Relaxed point defects in Zn3Cu2Br8 (P-4)

Each is one defect in a periodic cell, named by the atoms that it adds and removes. Nearby atoms may have rearranged, and its site needn't be the most stable one. Unless it was free, the lattice is the bulk crystal's, which may come from another functional.

Li in place of one Zn atom (Br32Cu8LiZn11, charge -1), relaxed in r2SCAN+rVV10:
52
Lattice="-11.2112 0 0 0 -11.2112 0 -5.6056 -5.6056 11.1182" pbc="T T T"
Li -11.206 -11.217 0.014
Zn -11.21 -5.602 0.025
Zn -5.608 -5.598 0.006
Zn -8.42 -8.371 0.062
Zn -2.796 -2.832 0.071
Br -4.241 -9.775 1.408
Br -6.982 -6.988 1.444
Br -1.424 -7.023 1.428
Br -9.79 -4.187 1.433
Br -6.98 -1.422 1.388
Br -9.759 -9.759 1.463
Br -4.233 -4.215 1.454
Br -1.451 -1.448 1.469
Cu -11.14 -8.419 3.114
Cu -11.315 -2.776 3.147
Cu -5.667 -8.384 4.009
Cu -5.548 -2.837 4.022
Br -9.719 -12.55 4.097
Br -4.034 -12.394 4.12
Br -7.179 -10.038 4.114
Br -12.701 -9.876 4.102
Br -9.71 -6.883 4.152
Br -4.076 -6.818 4.203
Br -7.143 -4.4 4.202
Br -12.714 -4.345 4.155
Zn -11.201 -11.207 5.446
Zn -5.609 -11.213 5.555
Zn -11.205 -5.608 5.565
Zn -5.61 -5.609 5.678
Br -12.417 -12.736 6.922
Cu -13.997 -11.148 6.937
Br -9.986 -9.669 6.911
Br -6.773 -12.795 6.987
Cu -8.406 -11.257 6.976
Br -4.437 -9.629 6.979
Br -12.465 -7.112 6.99
Br -6.947 -7.098 7.025
Br -9.943 -4.096 6.974
Br -4.278 -4.118 7.03
Cu -14.052 -5.714 7.971
Cu -8.358 -5.483 7.983
Br -12.633 -15.391 9.702
Br -7.055 -15.362 9.68
Br -15.395 -12.581 9.735
Br -9.823 -12.573 9.686
Br -12.592 -9.832 9.681
Br -7.034 -9.837 9.74
Br -15.371 -7.06 9.67
Br -9.788 -7.019 9.711
Zn -11.21 -16.807 11.105
Zn -8.453 -14.016 11.065
Zn -13.98 -8.405 11.06

Li in place of one Zn atom (Br32Cu8LiZn11, charge +1), relaxed in r2SCAN+rVV10:
52
Lattice="-11.2112 0 0 0 -11.2112 0 -5.6056 -5.6056 11.1182" pbc="T T T"
Zn -8.417 -8.414 0.018
Li -0.005 -0.004 0.008
Zn -2.826 -2.83 0.058
Br -4.214 -9.782 1.424
Br -6.998 -6.986 1.427
Br -1.391 -7.028 1.417
Br -9.823 -4.186 1.411
Br -7.001 -1.425 1.442
Br -9.726 -9.778 1.48
Br -4.227 -4.24 1.472
Br -1.494 -1.441 1.476
Cu -11.039 -8.56 3.214
Cu -5.657 -8.402 3.168
Cu -11.383 -2.66 3.205
Cu -5.68 -2.692 3.395
Br -12.723 -4.329 4.146
Br -7.127 -4.329 4.128
Br -9.736 -12.574 4.22
Br -4.09 -12.47 4.225
Br -12.685 -9.87 4.21
Br -7.123 -9.887 4.2
Br -4.124 -6.97 4.192
Br -9.72 -6.889 4.164
Zn -5.633 -5.626 5.537
Zn -11.213 -11.217 5.592
Zn -5.62 -11.165 5.596
Zn -11.217 -5.591 5.571
Br -6.974 -7.086 6.943
Br -4.293 -4.134 6.915
Br -12.468 -12.748 7.01
Br -6.842 -12.734 6.988
Br -9.95 -9.686 6.995
Br -4.385 -9.646 7.023
Br -12.455 -7.113 7
Br -9.939 -4.081 6.976
Cu -14.055 -11.222 7.638
Cu -8.417 -11.233 7.737
Cu -14.198 -5.814 7.824
Cu -8.28 -5.427 7.913
Br -7.046 -15.347 9.641
Br -15.361 -7.051 9.65
Br -12.614 -15.411 9.703
Br -15.381 -12.594 9.684
Br -9.816 -12.59 9.665
Br -12.605 -9.83 9.669
Br -7.055 -9.823 9.698
Br -9.803 -7.012 9.716
Zn -8.406 -14.002 11.069
Zn -11.199 -11.193 11.104
Zn -5.611 -11.211 11.105
Zn -14.006 -8.416 11.071
Zn -11.218 -5.61 11.115

Li in place of one Zn atom (Br32Cu8LiZn11, atomic moments summing to 0.9 μB), relaxed in r2SCAN+rVV10:
52
Lattice="-11.2112 0 0 0 -11.2112 0 -5.6056 -5.6056 11.1182" pbc="T T T"
Zn -5.605 -11.205 0
Zn -5.596 -5.608 0.01
Zn -0.003 -5.608 0.007
Li -11.2 -0.012 0.001
Zn -8.412 -8.343 0.06
Zn -2.797 -2.855 0.069
Br -4.228 -9.786 1.409
Br -1.422 -7.034 1.422
Br -9.785 -4.194 1.424
Br -6.979 -1.427 1.4
Br -9.755 -9.757 1.462
Br -6.973 -6.992 1.456
Br -4.232 -4.218 1.465
Br -1.443 -1.457 1.467
Cu -11.112 -8.451 3.108
Cu -11.298 -2.779 3.118
Cu -5.67 -8.372 4.038
Cu -5.545 -2.844 4.014
Br -9.707 -12.547 4.071
Br -4.027 -12.403 4.129
Br -7.185 -10.027 4.116
Br -12.696 -9.883 4.096
Br -12.716 -4.338 4.136
Br -9.719 -6.887 4.152
Br -4.066 -6.814 4.215
Br -7.148 -4.403 4.206
Zn -11.188 -11.217 5.449
Zn -5.62 -11.218 5.54
Zn -11.224 -5.609 5.557
Zn -5.611 -5.609 5.665
Br -12.406 -12.75 6.905
Cu -13.983 -11.152 6.9
Br -9.986 -9.669 6.898
Br -9.931 -4.104 6.949
Br -6.779 -12.804 6.971
Cu -8.414 -11.267 6.984
Br -4.431 -9.635 6.958
Br -12.467 -7.109 6.998
Br -6.943 -7.088 7.045
Br -4.267 -4.119 7.029
Cu -14.076 -5.733 7.987
Cu -8.368 -5.481 8.008
Br -12.636 -15.397 9.705
Br -7.045 -15.362 9.664
Br -15.394 -12.584 9.719
Br -9.818 -12.578 9.674
Br -12.581 -9.85 9.67
Br -7.031 -9.837 9.725
Br -15.358 -7.085 9.655
Br -9.787 -7.026 9.711
Zn -8.465 -14.023 11.057
Zn -13.946 -8.421 11.057
